Relaxed structures from a DFT study of CH3CH adsorbed on Co(0001)

They can include metastable forms and reference structures, such as a clean host or a free molecule. Learned potentials proposed many of the starting structures, and made any amorphous part.

A slab (C2Co64H4, net moment 103 μB), relaxed in rev-vdW-DF2 with the first 32 atoms held:
70
Lattice="9.913 0 0 -4.9565 8.5849 0 0 0 22.5" pbc="T T F"
Co 0 1.431 6
Co 2.478 1.431 6
Co 4.957 1.431 6
Co 7.435 1.431 6
Co -1.239 3.577 6
Co 1.239 3.577 6
Co 3.717 3.577 6
Co 6.196 3.577 6
Co -2.478 5.723 6
Co 0 5.723 6
Co 2.478 5.723 6
Co 4.957 5.723 6
Co -3.717 7.87 6
Co -1.239 7.87 6
Co 1.239 7.87 6
Co 3.717 7.87 6
Co 1.239 0.715 8.001
Co 3.717 0.715 8.001
Co 6.196 0.715 8.001
Co 8.674 0.715 8.001
Co 0 2.862 8.001
Co 2.478 2.862 8.001
Co 4.957 2.862 8.001
Co 7.435 2.862 8.001
Co -1.239 5.008 8.001
Co 1.239 5.008 8.001
Co 3.717 5.008 8.001
Co 6.196 5.008 8.001
Co -2.478 7.154 8.001
Co 0 7.154 8.001
Co 2.478 7.154 8.001
Co 4.957 7.154 8.001
Co 0.006 1.419 10.036
Co 2.487 1.428 10.04
Co 4.96 1.426 10.042
Co 7.441 1.42 10.042
Co -1.235 3.57 10.035
Co 1.243 3.573 10.038
Co 3.722 3.571 10.04
Co 6.202 3.572 10.039
Co -2.475 5.718 10.035
Co 0.003 5.717 10.039
Co 2.484 5.724 10.042
Co 4.958 5.721 10.04
Co -3.716 7.869 10.037
Co -1.234 7.864 10.04
Co 1.247 7.863 10.042
Co 3.725 7.866 10.042
Co 1.259 0.722 11.968
Co 3.716 0.706 11.984
Co 6.179 0.73 11.974
Co 8.678 0.726 12.048
Co -0.003 2.848 11.972
Co 7.443 2.849 11.979
Co 2.475 2.858 11.982
Co 4.964 2.861 11.984
Co -1.241 5 11.976
Co 1.237 5 11.975
Co 3.728 4.979 11.975
Co 6.195 5.011 11.978
Co -2.486 7.149 11.974
Co -0.004 7.148 11.976
Co 2.466 7.142 12.015
Co 4.971 7.141 12.043
C 3.728 7.868 13.359
H 2.701 7.303 13.643
H 0.261 0.092 14.731
C 4.251 8.155 14.755
H 8.49 0.197 15.314
H 4.379 7.214 15.318

A slab (C2Co64H4, net moment 102.9 μB), relaxed in rev-vdW-DF2 with the first 32 atoms held:
70
Lattice="9.913 0 0 -4.9565 8.5849 0 0 0 22.5" pbc="T T F"
Co 0 1.431 6
Co 2.478 1.431 6
Co 4.957 1.431 6
Co 7.435 1.431 6
Co -1.239 3.577 6
Co 1.239 3.577 6
Co 3.717 3.577 6
Co 6.196 3.577 6
Co -2.478 5.723 6
Co 0 5.723 6
Co 2.478 5.723 6
Co 4.957 5.723 6
Co -3.717 7.87 6
Co -1.239 7.87 6
Co 1.239 7.87 6
Co 3.717 7.87 6
Co 1.239 0.715 8.001
Co 3.717 0.715 8.001
Co 6.196 0.715 8.001
Co 8.674 0.715 8.001
Co 0 2.862 8.001
Co 2.478 2.862 8.001
Co 4.957 2.862 8.001
Co 7.435 2.862 8.001
Co -1.239 5.008 8.001
Co 1.239 5.008 8.001
Co 3.717 5.008 8.001
Co 6.196 5.008 8.001
Co -2.478 7.154 8.001
Co 0 7.154 8.001
Co 2.478 7.154 8.001
Co 4.957 7.154 8.001
Co 0.005 1.429 10.034
Co 2.486 1.426 10.034
Co 4.962 1.428 10.044
Co 7.44 1.425 10.042
Co -1.233 3.57 10.027
Co 1.245 3.574 10.038
Co 3.726 3.573 10.034
Co 6.203 3.571 10.026
Co 0.01 5.722 10.027
Co 2.483 5.721 10.034
Co -1.23 7.867 10.025
Co 1.247 7.868 10.042
Co 3.73 7.863 10.042
Co -2.476 5.722 10.051
Co 4.967 5.718 10.053
Co -3.708 7.864 10.053
Co 1.25 0.742 11.974
Co 3.714 0.703 11.977
Co 6.196 0.716 11.985
Co 8.675 0.722 11.975
Co 0.001 2.863 11.974
Co 2.483 2.859 11.974
Co 4.966 2.871 11.977
Co 7.434 2.872 11.974
Co -1.22 4.997 11.959
Co 1.239 5.007 11.974
Co 3.7 4.986 11.974
Co -0.009 7.15 11.973
Co 2.474 7.151 11.975
Co 4.953 7.157 12.028
Co 6.197 5.021 12.052
Co -2.489 7.148 12.051
C -3.702 6.432 13.399
H 5.2 7.01 13.676
H -2.217 5.59 14.754
C -3.169 6.135 14.788
H -3.012 7.074 15.348
H 6.017 5.528 15.357

A slab (C2Co64H4, net moment 103 μB), relaxed in rev-vdW-DF2 with the first 32 atoms held:
70
Lattice="9.913 0 0 -4.9565 8.5849 0 0 0 22.5" pbc="T T F"
Co 0 1.431 6
Co 2.478 1.431 6
Co 4.957 1.431 6
Co 7.435 1.431 6
Co -1.239 3.577 6
Co 1.239 3.577 6
Co 3.717 3.577 6
Co 6.196 3.577 6
Co -2.478 5.723 6
Co 0 5.723 6
Co 2.478 5.723 6
Co 4.957 5.723 6
Co -3.717 7.87 6
Co -1.239 7.87 6
Co 1.239 7.87 6
Co 3.717 7.87 6
Co 1.239 0.715 8.001
Co 3.717 0.715 8.001
Co 6.196 0.715 8.001
Co 8.674 0.715 8.001
Co 0 2.862 8.001
Co 2.478 2.862 8.001
Co 4.957 2.862 8.001
Co 7.435 2.862 8.001
Co -1.239 5.008 8.001
Co 1.239 5.008 8.001
Co 3.717 5.008 8.001
Co 6.196 5.008 8.001
Co -2.478 7.154 8.001
Co 0 7.154 8.001
Co 2.478 7.154 8.001
Co 4.957 7.154 8.001
Co 0.008 1.428 10.04
Co 2.482 1.426 10.042
Co 4.963 1.42 10.042
Co 7.441 1.419 10.035
Co -1.235 3.573 10.038
Co 1.244 3.57 10.04
Co 3.723 3.572 10.039
Co 6.2 3.57 10.035
Co -2.475 5.717 10.039
Co 0.006 5.723 10.042
Co 2.48 5.721 10.04
Co 4.96 5.718 10.035
Co -3.712 7.863 10.04
Co -1.231 7.863 10.042
Co 1.247 7.866 10.042
Co 3.719 7.869 10.037
Co 1.238 0.706 11.984
Co 3.701 0.731 11.974
Co 6.2 0.725 12.047
Co 8.695 0.722 11.968
Co 4.965 2.849 11.979
Co 7.432 2.848 11.972
Co -0.003 2.858 11.982
Co 2.486 2.861 11.984
Co -1.241 5 11.975
Co 1.25 4.979 11.975
Co 3.717 5.011 11.978
Co 6.194 5 11.976
Co -2.482 7.148 11.976
Co -0.012 7.143 12.014
Co 2.493 7.141 12.043
Co 4.949 7.149 11.974
C 1.249 7.867 13.358
H 0.223 7.299 13.642
H 7.692 0.093 14.732
C 1.769 8.156 14.755
H 6.007 0.198 15.311
H 1.896 7.216 15.319

A slab (C2Co64H4, net moment 103.2 μB), relaxed in rev-vdW-DF2 with the first 32 atoms held:
70
Lattice="9.913 0 0 -4.9565 8.5849 0 0 0 22.5" pbc="T T F"
Co 0 1.431 6
Co 2.478 1.431 6
Co 4.957 1.431 6
Co 7.435 1.431 6
Co -1.239 3.577 6
Co 1.239 3.577 6
Co 3.717 3.577 6
Co 6.196 3.577 6
Co -2.478 5.723 6
Co 0 5.723 6
Co 2.478 5.723 6
Co 4.957 5.723 6
Co -3.717 7.87 6
Co -1.239 7.87 6
Co 1.239 7.87 6
Co 3.717 7.87 6
Co 1.239 0.715 8.001
Co 3.717 0.715 8.001
Co 6.196 0.715 8.001
Co 8.674 0.715 8.001
Co 0 2.862 8.001
Co 2.478 2.862 8.001
Co 4.957 2.862 8.001
Co 7.435 2.862 8.001
Co -1.239 5.008 8.001
Co 1.239 5.008 8.001
Co 3.717 5.008 8.001
Co 6.196 5.008 8.001
Co -2.478 7.154 8.001
Co 0 7.154 8.001
Co 2.478 7.154 8.001
Co 4.957 7.154 8.001
Co 0.008 1.426 10.039
Co 2.486 1.423 10.027
Co 4.964 1.425 10.026
Co 7.441 1.424 10.035
Co -1.229 3.573 10.035
Co 1.244 3.575 10.027
Co -2.477 5.714 10.041
Co 0.007 5.721 10.042
Co 2.484 5.72 10.027
Co -3.709 7.867 10.035
Co -1.232 7.863 10.04
Co 1.247 7.866 10.045
Co 3.723 7.864 10.035
Co 3.729 3.576 10.052
Co 6.199 3.57 10.055
Co 4.96 5.716 10.055
Co 1.248 0.715 11.976
Co 3.73 0.726 11.972
Co 6.197 0.724 11.98
Co 8.68 0.712 11.977
Co 2.469 2.85 11.96
Co 7.462 2.838 11.975
Co 0.01 2.86 11.975
Co -1.223 5.003 11.975
Co 1.259 5.003 11.974
Co 6.21 5.011 12.028
Co 2.49 7.142 11.979
Co -2.47 7.159 11.973
Co 0.01 7.153 11.985
Co 4.955 7.178 11.976
Co 4.962 2.874 12.056
Co 3.739 5 12.054
C 4.967 4.285 13.404
H 5.991 4.839 13.679
H 3.46 3.484 14.759
C 4.431 3.995 14.793
H 5.138 3.358 15.353
H 4.309 4.934 15.36
